Relaxed point defects in Zr8GeSi7 (P21/m)

Each is one defect in a periodic cell, named by the atoms that it adds and removes. Nearby atoms may have rearranged, and its site needn't be the most stable one. Unless it was free, the lattice is the bulk crystal's, which may come from another functional.

One Zr vacancy (Ge6Si42Zr47), relaxed in r2SCAN:
95
Lattice="-0.004 0 -10.6547 0 -11.4143 0 -14.0522 -22.8287 -0.0053" pbc="T T T"
Zr -11.735 -27.585 -10.004
Zr -11.721 -23.78 -9.997
Zr -11.721 -19.975 -9.997
Zr -4.754 -16.17 -9.982
Zr -4.757 -12.367 -9.982
Zr -4.757 -8.559 -9.982
Ge -13.71 -33.292 -9.882
Ge -13.746 -29.511 -9.879
Ge -13.746 -25.658 -9.879
Si -6.735 -21.877 -9.93
Si -6.737 -18.071 -9.93
Si -6.737 -14.269 -9.93
Si -10.231 -25.682 -8.722
Zr -8.258 -23.782 -8.657
Si -10.222 -21.877 -8.725
Zr -8.258 -19.973 -8.657
Si -10.231 -18.073 -8.722
Zr -8.263 -16.17 -8.659
Si -3.234 -14.27 -8.708
Zr -1.289 -12.353 -8.65
Si -3.243 -10.463 -8.713
Zr -1.289 -8.573 -8.65
Si -3.234 -6.657 -8.708
Zr -1.275 -4.756 -8.635
Zr -12.794 -29.491 -7.289
Si -10.826 -27.585 -7.266
Zr -12.794 -25.678 -7.289
Si -10.823 -23.774 -7.265
Zr -12.804 -21.877 -7.297
Si -10.823 -19.981 -7.265
Zr -5.796 -18.07 -7.32
Si -3.818 -16.17 -7.255
Zr -5.796 -14.27 -7.32
Si -3.821 -12.366 -7.259
Zr -5.794 -10.463 -7.324
Si -3.821 -8.56 -7.259
Si -7.32 -19.975 -6.054
Si -7.33 -16.17 -6.056
Si -7.32 -12.366 -6.054
Si -0.299 -8.572 -6.072
Si -0.288 -4.756 -6.055
Si -0.299 -0.94 -6.072
Zr -9.302 -25.679 -5.988
Zr -9.289 -21.877 -5.997
Zr -9.302 -18.076 -5.988
Zr -2.273 -14.264 -5.99
Zr -2.29 -10.463 -6.007
Zr -2.273 -6.662 -5.99
Zr -11.771 -27.585 -4.656
Zr -11.77 -23.774 -4.671
Zr -11.77 -19.981 -4.671
Zr -4.761 -16.17 -4.659
Zr -4.756 -12.369 -4.661
Zr -4.756 -8.558 -4.661
Si -13.771 -33.292 -4.601
Si -13.753 -29.496 -4.584
Si -13.753 -25.673 -4.584
Si -6.725 -21.877 -4.605
Si -6.733 -18.074 -4.602
Si -6.733 -14.267 -4.602
Si -10.234 -25.664 -3.377
Si -10.256 -21.877 -3.406
Si -10.234 -18.091 -3.377
Si -3.238 -14.271 -3.386
Zr -1.291 -12.365 -3.378
Si -3.24 -10.463 -3.384
Zr -1.291 -8.562 -3.378
Si -3.238 -6.655 -3.386
Zr -1.272 -4.756 -3.374
Zr -8.245 -23.774 -3.332
Zr -8.245 -19.981 -3.332
Zr -8.256 -16.17 -3.336
Zr -12.769 -29.493 -2.016
Zr -12.769 -25.677 -2.016
Si -10.88 -23.725 -1.968
Si -10.88 -20.029 -1.968
Zr -5.796 -18.071 -2.001
Zr -5.796 -14.27 -2.001
Zr -5.802 -10.463 -1.999
Si -10.804 -27.585 -1.946
Si -3.821 -16.17 -1.928
Si -3.829 -12.367 -1.94
Si -3.829 -8.559 -1.94
Ge -0.233 -8.654 -0.868
Ge -0.233 -0.858 -0.868
Ge -0.335 -4.756 -0.805
Zr -9.293 -25.677 -0.679
Zr -9.266 -21.877 -0.664
Si -7.316 -19.972 -0.729
Zr -9.293 -18.078 -0.679
Si -7.322 -16.17 -0.73
Zr -2.323 -14.256 -0.656
Si -7.316 -12.368 -0.729
Zr -2.355 -10.463 -0.653
Zr -2.323 -6.67 -0.656

One Ge vacancy (Ge5Si42Zr48, net moment 0.8 μB), relaxed in r2SCAN:
95
Lattice="-0.004 0 -10.6547 0 -11.4143 0 -14.0522 -22.8287 -0.0053" pbc="T T T"
Zr -11.731 -27.585 -10.002
Zr -11.723 -23.78 -9.995
Zr -11.723 -19.975 -9.995
Zr -4.759 -16.17 -9.984
Zr -4.766 -12.36 -9.987
Zr -4.766 -8.566 -9.987
Ge -13.733 -29.511 -9.872
Ge -13.733 -25.658 -9.872
Si -6.745 -21.877 -9.933
Si -6.74 -18.074 -9.93
Si -6.74 -14.267 -9.93
Si -10.234 -25.676 -8.729
Zr -8.267 -23.771 -8.662
Si -10.273 -21.877 -8.723
Zr -8.267 -19.983 -8.662
Si -10.234 -18.079 -8.729
Zr -8.266 -16.17 -8.662
Si -3.222 -14.256 -8.718
Si -3.197 -10.463 -8.743
Si -3.222 -6.67 -8.718
Zr -1.269 -12.361 -8.639
Zr -1.269 -8.565 -8.639
Zr -1.279 -4.756 -8.649
Zr -12.79 -29.493 -7.292
Si -10.825 -27.585 -7.273
Zr -12.79 -25.676 -7.292
Si -10.825 -23.778 -7.266
Zr -12.804 -21.877 -7.292
Si -10.825 -19.977 -7.266
Zr -5.791 -18.071 -7.327
Si -3.813 -16.17 -7.265
Zr -5.791 -14.27 -7.327
Si -3.811 -12.355 -7.27
Zr -5.8 -10.463 -7.331
Si -3.811 -8.571 -7.27
Si -7.322 -19.974 -6.062
Si -7.322 -16.17 -6.061
Si -7.322 -12.366 -6.062
Si -0.296 -8.563 -6.051
Si -0.296 -4.756 -6.064
Si -0.296 -0.948 -6.051
Zr -9.299 -25.682 -6.001
Zr -9.295 -21.877 -6.002
Zr -9.299 -18.073 -6.001
Zr -2.28 -14.264 -6.004
Zr -2.278 -10.463 -6
Zr -2.28 -6.662 -6.004
Zr -11.779 -27.585 -4.661
Zr -11.777 -23.774 -4.662
Zr -11.777 -19.981 -4.662
Zr -4.755 -16.17 -4.666
Zr -4.755 -12.365 -4.669
Zr -4.755 -8.561 -4.669
Si -13.764 -33.292 -4.585
Si -13.763 -29.489 -4.598
Si -13.763 -25.681 -4.598
Si -6.731 -21.877 -4.608
Si -6.731 -18.072 -4.605
Si -6.731 -14.268 -4.605
Si -10.239 -25.683 -3.402
Si -10.234 -21.877 -3.4
Si -10.239 -18.072 -3.402
Si -3.232 -14.267 -3.394
Si -3.226 -10.463 -3.389
Si -3.232 -6.659 -3.394
Zr -1.267 -4.756 -3.373
Zr -8.258 -23.78 -3.34
Zr -8.258 -19.975 -3.34
Zr -8.259 -16.17 -3.339
Zr -1.254 -12.371 -3.339
Zr -1.254 -8.555 -3.339
Zr -12.79 -29.5 -2.018
Zr -12.79 -25.669 -2.018
Zr -12.767 -21.877 -2.015
Zr -5.798 -18.07 -2.002
Zr -5.798 -14.27 -2.002
Zr -5.8 -10.463 -2.01
Si -10.828 -27.585 -1.948
Si -10.817 -23.781 -1.948
Si -10.817 -19.974 -1.948
Si -3.82 -16.17 -1.939
Si -3.83 -12.366 -1.946
Si -3.83 -8.56 -1.946
Ge -0.328 -4.756 -0.803
Zr -9.302 -25.682 -0.675
Zr -9.306 -21.877 -0.67
Si -7.321 -19.976 -0.733
Zr -9.302 -18.073 -0.675
Si -7.321 -16.17 -0.728
Zr -2.312 -14.252 -0.671
Si -7.321 -12.365 -0.733
Zr -2.356 -10.463 -0.667
Ge -0.28 -8.665 -0.68
Zr -2.312 -6.674 -0.671
Ge -0.28 -0.847 -0.68

One Si vacancy (Ge6Si41Zr48, net moment 0.8 μB), relaxed in r2SCAN:
95
Lattice="-0.004 0 -10.6547 0 -11.4143 0 -14.0522 -22.8287 -0.0053" pbc="T T T"
Zr -11.718 -27.585 -10.001
Zr -11.717 -23.779 -10.002
Zr -11.717 -19.976 -10.002
Zr -4.76 -16.17 -9.99
Zr -4.76 -12.362 -9.986
Zr -4.76 -8.564 -9.986
Ge -13.717 -33.292 -9.855
Ge -13.717 -29.488 -9.852
Ge -13.717 -25.681 -9.852
Si -6.738 -21.877 -9.907
Si -6.739 -18.073 -9.931
Si -6.739 -14.267 -9.931
Si -10.227 -25.683 -8.713
Si -10.22 -21.877 -8.707
Si -10.227 -18.072 -8.713
Zr -8.259 -16.17 -8.66
Si -3.24 -14.269 -8.717
Si -3.246 -10.463 -8.71
Si -3.24 -6.657 -8.717
Zr -8.254 -23.786 -8.645
Zr -8.254 -19.969 -8.645
Zr -1.281 -12.364 -8.642
Zr -1.281 -8.562 -8.642
Zr -1.277 -4.756 -8.642
Zr -12.787 -29.488 -7.282
Si -10.819 -27.585 -7.265
Zr -12.787 -25.682 -7.282
Si -10.82 -23.778 -7.265
Zr -12.788 -21.877 -7.29
Si -10.82 -19.977 -7.265
Zr -5.8 -18.074 -7.325
Si -3.824 -16.17 -7.263
Zr -5.8 -14.267 -7.325
Si -3.825 -12.369 -7.263
Zr -5.792 -10.463 -7.306
Si -3.825 -8.558 -7.263
Si -7.32 -16.17 -6.057
Si -0.299 -8.563 -6.065
Si -0.296 -4.756 -6.061
Si -0.299 -0.949 -6.065
Zr -9.291 -25.678 -6.001
Zr -9.311 -21.877 -5.999
Si -7.294 -20.019 -5.986
Zr -9.291 -18.076 -6.001
Zr -2.284 -14.267 -6.002
Si -7.294 -12.321 -5.986
Zr -2.294 -10.463 -5.995
Zr -2.284 -6.659 -6.002
Zr -11.779 -27.585 -4.657
Zr -11.782 -23.773 -4.66
Zr -11.782 -19.982 -4.66
Zr -4.765 -16.17 -4.671
Zr -4.747 -12.384 -4.665
Zr -4.747 -8.542 -4.665
Si -13.769 -33.292 -4.597
Si -13.764 -29.49 -4.594
Si -13.764 -25.679 -4.594
Si -6.742 -18.089 -4.62
Si -6.742 -14.252 -4.62
Si -10.223 -25.675 -3.401
Si -10.184 -21.877 -3.426
Si -10.223 -18.08 -3.401
Si -3.238 -14.265 -3.407
Zr -1.28 -12.355 -3.378
Si -3.288 -10.463 -3.403
Zr -1.28 -8.571 -3.378
Si -3.238 -6.662 -3.407
Zr -1.277 -4.756 -3.379
Zr -8.259 -23.795 -3.334
Zr -8.259 -19.96 -3.334
Zr -8.261 -16.17 -3.347
Zr -12.77 -29.485 -2.023
Zr -12.77 -25.685 -2.023
Si -10.807 -23.772 -1.954
Zr -12.776 -21.877 -2.029
Si -10.807 -19.983 -1.954
Zr -5.8 -18.079 -2.007
Si -3.833 -16.17 -1.954
Zr -5.8 -14.262 -2.007
Zr -5.794 -10.463 -1.964
Si -10.811 -27.585 -1.948
Si -3.829 -12.367 -1.947
Si -3.829 -8.559 -1.947
Ge -0.335 -8.561 -0.813
Ge -0.337 -4.756 -0.812
Ge -0.335 -0.951 -0.813
Zr -9.297 -25.68 -0.679
Zr -9.292 -21.877 -0.673
Si -7.318 -19.977 -0.722
Zr -9.297 -18.075 -0.679
Si -7.317 -16.17 -0.732
Zr -2.337 -14.268 -0.666
Si -7.318 -12.364 -0.722
Zr -2.336 -10.463 -0.665
Zr -2.337 -6.658 -0.666
